Relaxed structures from a DFT study of randomly placed O atoms on N sites in TaN (P-6m2); 5.9 per 100 lattice sites, or 12% of the N sites

They can include metastable forms, forms that only their symmetry keeps from distorting, and reference structures, such as a clean host or a free molecule. Many lattices were held, and may come from another functional. Learned potentials proposed many of the starting structures, and made any amorphous part.

A periodic cell (90 N, 12 O and 102 Ta atoms), relaxed in PBEsol with the lattice free:
204
Lattice="8.7633 0.0018 -8.651 5.8437 10.1223 5.7667 7.3001 -7.5892 8.6499" pbc="T T T"
Ta 5.849 -0.001 -5.772
Ta 8.772 -0.005 -5.772
Ta 10.231 2.532 -5.773
N 8.785 -1.698 -4.331
O 11.711 -1.701 -4.341
N 7.314 0.835 -4.329
N 10.245 0.827 -4.332
N 8.776 3.369 -4.328
N 11.706 3.372 -4.336
Ta 10.194 -2.551 -2.876
Ta 5.844 -0.003 -2.897
Ta 8.774 -0.009 -2.89
Ta 11.67 0.026 -2.9
Ta 7.309 2.527 -2.893
Ta 10.23 2.527 -2.895
Ta 13.125 2.543 -2.889
Ta 8.77 5.06 -2.893
Ta 11.691 5.061 -2.895
Ta 13.153 7.591 -2.89
Ta 13.163 -2.526 -2.828
N 5.832 -1.693 -1.457
N 4.376 0.834 -1.452
N 7.307 0.836 -1.452
N 5.845 3.369 -1.451
N 8.773 3.368 -1.453
N 10.232 5.904 -1.454
N 13.138 -4.195 -1.421
N 8.767 -1.695 -1.442
O 11.678 -1.674 -1.401
N 14.583 -1.666 -1.42
N 10.254 0.829 -1.443
O 13.13 0.844 -1.421
N 11.696 3.356 -1.45
N 14.597 3.377 -1.442
N 13.162 5.901 -1.448
N 11.696 8.434 -1.447
N 14.622 8.415 -1.447
Ta 11.68 -5.054 0.017
Ta 14.607 -5.055 0.017
Ta 7.296 -2.515 -0.028
Ta 10.196 -2.542 0.034
Ta 13.153 -2.53 0.044
Ta 16.066 -2.524 0.016
Ta 0.01 -0.001 0
Ta 2.924 0.016 0
Ta 5.839 -0.002 -0.019
Ta 8.762 -0.001 -0.004
Ta 14.612 -0.006 0.036
Ta 4.385 2.534 -0.014
Ta 7.289 2.522 -0.034
Ta 10.241 2.519 -0.028
Ta 13.143 2.55 0.02
Ta 16.057 2.536 0.01
Ta 8.766 5.077 -0.036
Ta 11.684 5.057 -0.014
Ta 14.59 5.051 0.016
Ta 10.229 7.593 -0.016
Ta 13.152 7.587 -0.008
Ta 16.057 7.598 -0.007
Ta 11.664 0.008 0.053
N 14.615 -6.749 1.443
N 16.071 -4.214 1.447
N 2.919 -1.699 1.423
N 5.846 -1.696 1.429
N 8.742 -1.701 1.446
N 17.53 -1.68 1.445
N 1.474 0.845 1.437
N 4.378 0.849 1.426
N 7.301 0.854 1.431
N 10.208 0.853 1.444
N 2.928 3.373 1.436
N 5.856 3.371 1.429
O 8.763 3.369 1.42
N 11.671 3.372 1.437
N 14.597 3.379 1.446
N 7.311 5.9 1.428
N 10.221 5.897 1.425
N 13.142 5.9 1.434
N 16.081 5.914 1.444
N 8.769 8.436 1.432
N 11.693 8.426 1.431
N 10.197 -4.22 1.451
N 13.145 -4.21 1.454
N 11.669 -1.682 1.46
N 14.608 -1.683 1.457
N 16.063 0.85 1.45
N 13.141 0.851 1.453
N 17.53 3.396 1.454
Ta 4.377 -2.538 2.815
Ta 11.678 5.072 2.849
Ta 10.241 7.584 2.845
Ta 8.769 -5.066 2.909
Ta 11.682 -5.057 2.89
Ta 14.61 -5.06 2.887
Ta 7.312 -2.519 2.886
Ta 10.212 -2.528 2.899
Ta 13.14 -2.525 2.9
Ta 16.07 -2.527 2.889
Ta 2.928 0.01 2.853
Ta 5.832 0.02 2.855
Ta 8.748 0.002 2.887
Ta 11.677 0.005 2.899
Ta 14.606 0.006 2.896
Ta 17.53 0.006 2.888
Ta 4.369 2.524 2.851
Ta 7.297 2.508 2.872
Ta 10.218 2.51 2.877
Ta 13.152 2.523 2.869
Ta 16.066 2.535 2.893
Ta 18.99 2.544 2.897
Ta 2.929 5.062 2.876
Ta 5.848 5.078 2.852
Ta 8.76 5.075 2.882
Ta 14.598 5.061 2.885
Ta 17.509 5.068 2.918
Ta 7.295 7.584 2.853
Ta 13.144 7.587 2.872
N 11.684 -6.744 4.32
N 7.277 -4.196 4.338
N 10.216 -4.215 4.331
N 13.145 -4.215 4.327
O 5.809 -1.698 4.322
N 8.733 -1.679 4.333
N 11.673 -1.677 4.334
N 14.606 -1.68 4.329
N 17.535 -1.684 4.322
N 4.381 0.837 4.314
N 7.274 0.846 4.325
N 10.213 0.86 4.331
N 13.14 0.863 4.332
N 16.069 0.85 4.328
N 18.997 0.85 4.326
O 5.836 3.373 4.315
N 8.755 3.365 4.318
O 11.674 3.373 4.31
N 14.594 3.374 4.326
N 17.523 3.386 4.334
N 20.457 3.385 4.334
N 4.398 5.891 4.317
N 7.306 5.905 4.315
N 10.225 5.901 4.307
N 13.128 5.896 4.316
N 16.056 5.911 4.337
N 5.866 8.436 4.32
O 8.769 8.432 4.306
Ta 10.227 -7.572 5.742
Ta 8.781 5.046 5.74
Ta 11.66 5.089 5.741
Ta 5.857 -5.06 5.807
Ta 8.764 -5.055 5.776
Ta 11.684 -5.057 5.762
Ta 7.307 -2.534 5.801
Ta 10.219 -2.523 5.775
Ta 13.143 -2.524 5.765
Ta 5.844 0.016 5.774
Ta 8.748 0.003 5.777
Ta 11.678 0.015 5.775
Ta 14.607 0.007 5.767
Ta 17.532 0.005 5.762
Ta 7.305 2.526 5.786
Ta 10.185 2.514 5.771
Ta 13.17 2.52 5.77
Ta 16.067 2.536 5.77
Ta 18.992 2.536 5.772
Ta 14.606 5.049 5.753
Ta 5.823 5.072 5.76
Ta 7.29 7.6 5.753
Ta 10.239 7.577 5.763
N 8.775 -6.752 7.206
N 7.308 -4.213 7.222
N 10.224 -4.211 7.208
N 8.756 -1.682 7.216
N 11.683 -1.675 7.208
N 14.61 -1.678 7.2
N 7.279 0.851 7.218
N 10.213 0.866 7.217
N 13.143 0.867 7.212
N 16.069 0.852 7.204
N 8.758 3.38 7.214
O 11.686 3.393 7.221
N 14.587 3.386 7.213
N 17.526 3.38 7.211
O 7.301 5.897 7.201
N 10.237 5.89 7.201
O 13.133 5.895 7.208
Ta 10.225 -2.523 8.649
Ta 13.147 -2.527 8.637
Ta 14.609 0.008 8.64
Ta 16.069 2.535 8.646
Ta 8.767 -5.056 8.652
Ta 8.759 0.006 8.662
Ta 11.683 0.012 8.652
Ta 10.208 2.532 8.682
Ta 13.157 2.532 8.675
Ta 8.769 5.038 8.655
Ta 11.689 5.067 8.68
N 11.691 -1.677 10.086
N 10.221 0.856 10.098
N 13.15 0.851 10.089
N 11.679 3.399 10.107
N 14.612 3.382 10.095
O 10.231 5.942 10.115
Ta 11.688 0.007 11.53
Ta 13.15 2.537 11.54

A periodic cell (90 N, 12 O and 102 Ta atoms), relaxed in PBEsol with the lattice free:
204
Lattice="5.842 -10.1133 2.8829 5.8439 -0.0007 -11.5382 10.2253 7.5868 5.7687" pbc="T T T"
N 7.305 0.846 -10.098
Ta 11.684 -10.11 -8.654
Ta 10.223 -7.576 -8.652
Ta 8.733 -5.077 -8.659
Ta 7.308 -2.537 -8.663
Ta 10.222 -2.502 -8.667
Ta 5.845 0.002 -8.655
Ta 8.765 -0.001 -8.666
Ta 10.229 2.53 -8.663
N 8.756 -6.729 -7.208
N 11.682 -6.723 -7.211
N 7.293 -4.231 -7.217
O 10.219 -4.219 -7.218
N 13.131 -4.224 -7.215
N 5.836 -1.704 -7.216
N 8.773 -1.694 -7.219
N 11.67 -1.697 -7.218
N 7.308 0.847 -7.217
N 10.224 0.848 -7.223
N 13.143 0.846 -7.218
N 11.691 3.386 -7.219
Ta 10.224 -7.573 -5.765
Ta 13.149 -7.582 -5.772
Ta 8.734 -5.071 -5.767
Ta 11.714 -5.069 -5.764
Ta 14.606 -5.053 -5.77
Ta 7.29 -2.546 -5.793
Ta 10.238 -2.502 -5.789
Ta 13.12 -2.545 -5.789
Ta 16.082 -2.54 -5.785
Ta 2.927 0.003 -5.766
Ta 5.849 -0.002 -5.774
Ta 8.766 0.018 -5.799
Ta 11.68 0 -5.782
Ta 14.6 0.013 -5.792
Ta 10.229 2.531 -5.783
Ta 13.146 2.535 -5.784
Ta 16.064 2.527 -5.772
Ta 11.675 5.051 -5.758
Ta 14.626 5.051 -5.757
N 10.228 -9.265 -4.326
N 8.763 -6.725 -4.323
N 11.684 -6.721 -4.323
N 14.612 -6.736 -4.333
N 7.318 -4.213 -4.327
O 10.22 -4.2 -4.315
N 13.139 -4.206 -4.321
N 16.076 -4.208 -4.329
O 18.991 -4.212 -4.33
N 5.858 -1.694 -4.332
O 8.772 -1.695 -4.328
N 11.672 -1.695 -4.329
O 14.597 -1.688 -4.333
N 17.522 -1.698 -4.322
N 4.391 0.846 -4.327
N 7.317 0.833 -4.334
N 10.214 0.835 -4.337
N 13.148 0.832 -4.339
N 16.057 0.829 -4.329
N 18.983 0.854 -4.326
N 8.769 3.385 -4.329
N 11.681 3.371 -4.337
N 14.61 3.367 -4.331
N 17.54 3.357 -4.331
N 13.149 5.907 -4.329
N 16.071 5.898 -4.329
Ta 7.305 -7.585 -2.883
Ta 10.229 -7.579 -2.882
Ta 13.151 -7.579 -2.89
Ta 5.837 -5.06 -2.888
Ta 8.752 -5.061 -2.862
Ta 11.689 -5.076 -2.875
Ta 14.624 -5.059 -2.903
Ta 4.383 -2.531 -2.89
Ta 7.292 -2.54 -2.872
Ta 13.123 -2.517 -2.882
Ta 16.081 -2.538 -2.866
Ta 18.99 -2.505 -2.865
Ta 2.925 0.005 -2.884
Ta 5.849 0.001 -2.89
Ta 8.745 0.012 -2.889
Ta 11.699 -0.005 -2.909
Ta 14.6 0.021 -2.871
Ta 17.521 -0.002 -2.882
Ta 7.315 2.531 -2.885
Ta 10.212 2.538 -2.928
Ta 13.14 2.509 -2.931
Ta 16.08 2.517 -2.908
Ta 11.696 5.076 -2.902
Ta 14.606 5.073 -2.904
Ta 10.242 -2.516 -2.842
N 5.844 -1.685 -1.45
N 5.842 -6.743 -1.441
N 8.768 -6.739 -1.441
N 11.702 -6.728 -1.44
N 4.377 -4.217 -1.446
N 7.301 -4.22 -1.442
N 10.243 -4.215 -1.433
O 13.15 -4.211 -1.427
N 16.063 -4.214 -1.442
N 2.925 -1.683 -1.447
N 8.768 -1.67 -1.442
N 11.682 -1.677 -1.436
N 14.598 -1.689 -1.442
N 17.527 -1.682 -1.438
N 20.447 -1.672 -1.441
N 4.389 0.845 -1.447
N 7.325 0.844 -1.445
O 10.227 0.856 -1.442
N 13.127 0.871 -1.446
N 16.055 0.853 -1.443
N 8.802 3.357 -1.44
O 11.691 3.361 -1.448
O 14.586 3.365 -1.45
N 13.15 5.88 -1.441
Ta 7.305 -7.581 0.001
Ta 10.232 -7.585 0.001
Ta 5.839 -5.074 -0.041
Ta 8.782 -5.065 -0.012
Ta 11.678 -5.062 0.027
Ta 14.632 -5.066 0.023
Ta 4.383 -2.515 -0.028
Ta 7.3 -2.514 -0.019
Ta 10.222 -2.528 0.011
Ta 13.149 -2.504 0.028
Ta 16.067 -2.526 0.007
Ta 18.992 -2.524 0.004
Ta 2.922 0.003 -0.007
Ta 5.843 0.002 -0.006
Ta 8.748 -0.011 0.021
Ta 11.682 -0.015 0.006
Ta 14.617 -0.004 -0.015
Ta 17.527 0.003 0.005
Ta 4.387 2.529 -0.003
Ta 7.314 2.527 0
Ta 10.218 2.534 0.038
Ta 13.14 2.533 0.019
Ta 16.075 2.515 0.015
Ta 8.775 5.058 0.004
Ta 11.695 5.074 0.021
Ta 14.607 5.07 0.015
N 7.302 -9.265 1.442
N 5.844 -6.713 1.441
N 8.764 -6.73 1.442
N 11.694 -6.742 1.442
O 4.389 -4.221 1.424
O 7.29 -4.221 1.434
N 10.213 -4.218 1.447
N 13.155 -4.211 1.443
N 16.087 -4.223 1.445
N 2.934 -1.696 1.433
N 5.838 -1.707 1.435
N 8.745 -1.699 1.444
N 11.689 -1.669 1.449
N 14.604 -1.668 1.448
N 17.531 -1.682 1.444
N 4.384 0.842 1.434
N 7.303 0.838 1.441
N 10.231 0.836 1.448
N 16.056 0.841 1.443
N 5.847 3.371 1.439
N 8.777 3.369 1.442
N 11.694 3.36 1.447
N 14.599 3.355 1.438
N 10.236 5.9 1.446
N 13.152 5.906 1.444
O 13.144 0.842 1.456
Ta 7.304 -7.58 2.883
Ta 5.852 -5.086 2.895
Ta 8.779 -5.068 2.9
Ta 11.694 -5.056 2.885
Ta 7.293 -2.52 2.896
Ta 10.216 -2.532 2.888
Ta 13.148 -2.527 2.891
Ta 16.073 -2.524 2.89
Ta 5.84 0.001 2.874
Ta 8.759 -0.003 2.886
Ta 11.665 -0.009 2.911
Ta 14.619 -0.008 2.907
Ta 7.305 2.533 2.88
Ta 10.229 2.525 2.891
Ta 13.146 2.543 2.905
Ta 8.784 5.051 2.868
Ta 11.689 5.059 2.889
N 8.768 -6.74 4.324
N 10.225 -4.221 4.325
N 13.153 -4.213 4.327
N 8.75 -1.691 4.33
N 11.681 -1.688 4.331
N 14.608 -1.679 4.332
N 17.531 -1.68 4.329
N 10.215 0.841 4.33
N 13.137 0.842 4.328
N 8.763 3.384 4.323
N 11.686 3.369 4.328
N 10.216 5.899 4.327
Ta 11.676 -5.064 5.747
Ta 13.13 2.518 5.748
Ta 13.147 -2.51 5.756
Ta 16.067 -2.524 5.772
Ta 11.679 -0.003 5.774
Ta 14.603 0.007 5.773
Ta 11.69 5.057 5.764
N 14.596 -1.684 7.215

A periodic cell (90 N, 12 O and 102 Ta atoms), relaxed in PBEsol with the lattice free:
204
Lattice="-7.3013 7.5885 5.7679 -10.2237 -7.5918 -2.8819 1.4574 -7.5893 11.5329" pbc="T T T"
N -8.764 -6.74 -1.441
Ta -10.211 -7.594 -0.013
Ta -11.702 -5.052 0.009
Ta -8.75 -5.074 0.023
Ta -5.861 -5.055 0
Ta -7.304 -2.537 -0.002
Ta -4.379 -2.519 0.018
N -10.228 -9.282 1.444
N -8.763 -6.753 1.448
O -5.847 -6.751 1.446
N -13.154 -4.24 1.446
N -10.237 -4.229 1.447
N -7.294 -4.234 1.446
N -4.391 -4.232 1.441
N -14.615 -1.702 1.441
N -11.688 -1.69 1.442
N -8.768 -1.686 1.441
N -5.835 -1.69 1.439
N -2.922 -1.684 1.442
N -4.379 0.833 1.439
N -1.46 0.856 1.444
O -11.688 -6.75 1.452
Ta -8.776 0.007 2.844
Ta -7.315 2.537 2.843
Ta -8.768 -10.105 2.901
Ta -10.21 -7.596 2.909
Ta -7.319 -7.597 2.906
Ta -8.765 -5.058 2.893
Ta -2.943 -5.069 2.872
Ta -11.684 -5.046 2.912
Ta -5.842 -5.045 2.909
Ta -13.15 -2.536 2.884
Ta -10.24 -2.54 2.87
Ta -7.289 -2.534 2.868
Ta -4.378 -2.533 2.888
Ta -1.458 -2.509 2.87
Ta -14.602 -0.002 2.877
Ta -11.682 -0.001 2.88
Ta -5.83 -0.009 2.864
Ta -2.937 -0.01 2.869
Ta -4.367 2.513 2.865
N -8.766 -11.81 4.326
N -10.22 -9.269 4.333
N -7.312 -9.272 4.329
N -11.684 -6.746 4.332
N -8.763 -6.746 4.332
N -5.843 -6.747 4.328
N -13.145 -4.221 4.331
N -10.223 -4.201 4.331
N -7.303 -4.197 4.328
N -4.37 -4.215 4.33
O -1.45 -4.216 4.327
N -14.613 -1.681 4.323
N -11.674 -1.688 4.326
O -8.762 -1.671 4.322
N -5.857 -1.674 4.326
N -2.908 -1.683 4.328
N -10.201 0.838 4.322
O -7.309 0.848 4.321
N -4.39 0.844 4.327
N -13.137 0.85 4.324
O -11.681 3.365 4.323
N -8.746 3.354 4.325
O -5.854 3.359 4.318
Ta -11.668 -0.011 5.749
Ta -8.764 -10.106 5.754
Ta -13.142 -7.594 5.778
Ta -10.224 -7.587 5.776
Ta -7.302 -7.588 5.772
Ta -4.381 -7.595 5.77
Ta -14.593 -5.07 5.757
Ta -11.687 -5.062 5.775
Ta -8.763 -5.053 5.77
Ta -5.843 -5.06 5.769
Ta -2.937 -5.069 5.789
Ta -16.07 -2.515 5.752
Ta -13.151 -2.529 5.771
Ta -10.242 -2.538 5.786
Ta -7.288 -2.533 5.783
Ta -4.377 -2.531 5.771
Ta -1.458 -2.51 5.788
Ta -14.619 -0.011 5.751
Ta -8.778 0.008 5.801
Ta -5.831 -0.007 5.784
Ta -2.935 -0.01 5.79
Ta -10.206 2.514 5.784
Ta -7.315 2.54 5.8
Ta -4.37 2.515 5.784
Ta -8.762 5.055 5.766
Ta -5.842 5.076 5.779
O -8.767 -11.809 7.202
N -10.213 -9.285 7.213
N -7.312 -9.286 7.209
N -4.37 -9.285 7.208
N -11.685 -6.75 7.214
N -5.838 -6.751 7.209
N -2.917 -6.757 7.21
N -8.766 -6.743 7.209
N -13.162 -4.219 7.212
N -10.232 -4.216 7.21
N -7.299 -4.212 7.209
N -4.38 -4.224 7.21
N -1.465 -4.219 7.211
N -14.617 -1.686 7.209
N -11.694 -1.679 7.212
N -8.766 -1.68 7.208
N -5.839 -1.683 7.211
N -2.92 -1.686 7.215
N -10.236 0.837 7.212
N -7.31 0.849 7.212
N -4.377 0.837 7.214
N -8.765 3.367 7.213
N -5.842 3.374 7.209
N -7.3 5.916 7.206
Ta -8.768 -15.17 8.647
Ta -7.277 -12.668 8.647
Ta -5.849 -10.129 8.648
Ta -7.303 -7.588 8.648
Ta -4.381 -7.597 8.649
Ta -8.777 -5.067 8.63
Ta -5.828 -5.07 8.63
Ta -0.016 -5.065 8.635
Ta -7.304 -2.51 8.632
Ta -7.302 2.516 8.62
Ta -10.253 -12.669 8.651
Ta -11.678 -10.127 8.653
Ta -8.764 -10.088 8.652
Ta -13.144 -7.595 8.652
Ta -10.224 -7.591 8.652
Ta -1.464 -7.576 8.67
Ta -14.592 -5.071 8.667
Ta -11.686 -5.063 8.651
Ta -2.922 -5.062 8.653
Ta -13.151 -2.531 8.651
Ta -10.221 -2.531 8.651
Ta -4.383 -2.533 8.654
Ta -1.459 -2.531 8.658
Ta -11.673 -0.014 8.674
Ta -8.763 0.003 8.657
Ta -5.843 0.005 8.657
O -8.765 -11.808 10.101
N -5.843 -11.818 10.093
N -13.147 -9.282 10.092
N -10.214 -9.286 10.095
N -7.313 -9.285 10.092
N -4.379 -9.296 10.089
N -14.603 -6.75 10.092
N -11.684 -6.751 10.092
N -8.76 -6.733 10.089
N -5.844 -6.74 10.086
N -2.921 -6.749 10.091
N -0.005 -6.734 10.091
N -13.143 -4.224 10.09
N -10.214 -4.22 10.089
O -7.3 -4.215 10.082
N -4.392 -4.222 10.088
N -1.451 -4.224 10.094
N -11.682 -1.694 10.094
N -8.754 -1.69 10.094
N -5.851 -1.693 10.092
N -2.921 -1.691 10.096
N -10.218 0.853 10.096
N -7.306 0.876 10.094
N -4.388 0.854 10.095
O -5.858 3.373 10.095
Ta -11.688 -10.128 11.535
Ta -13.145 -7.596 11.53
Ta -10.225 -7.592 11.529
Ta -7.303 -7.587 11.523
Ta -4.385 -7.594 11.526
Ta -1.461 -7.592 11.532
Ta -14.595 -5.072 11.514
Ta -11.683 -5.065 11.528
Ta -8.778 -5.064 11.542
Ta -5.826 -5.069 11.538
Ta -2.923 -5.062 11.528
Ta -13.148 -2.537 11.534
Ta -10.234 -2.543 11.514
Ta -7.284 -2.516 11.529
Ta -4.383 -2.533 11.529
Ta -8.764 0.02 11.519
Ta -5.846 0.004 11.534
Ta -8.766 -10.106 11.553
Ta -7.303 2.518 11.571
N -11.688 -6.751 12.971
N -14.61 -6.737 12.972
N -8.763 -6.744 12.969
N -5.845 -6.744 12.966
N -13.159 -4.231 12.972
N -10.222 -4.213 12.975
N -7.303 -4.208 12.968
N -4.381 -4.221 12.971
N -1.449 -4.227 12.976
O -8.764 -1.684 12.975
N -5.858 -1.683 12.973
N -7.316 0.839 12.978
Ta -11.699 -5.075 14.394
Ta -8.744 -5.068 14.397
Ta -10.243 -2.526 14.418
Ta -7.289 -2.542 14.435
Ta -4.383 -2.514 14.396
Ta -5.847 0.001 14.416
N -8.77 -1.701 15.86
N -5.837 -1.696 15.857
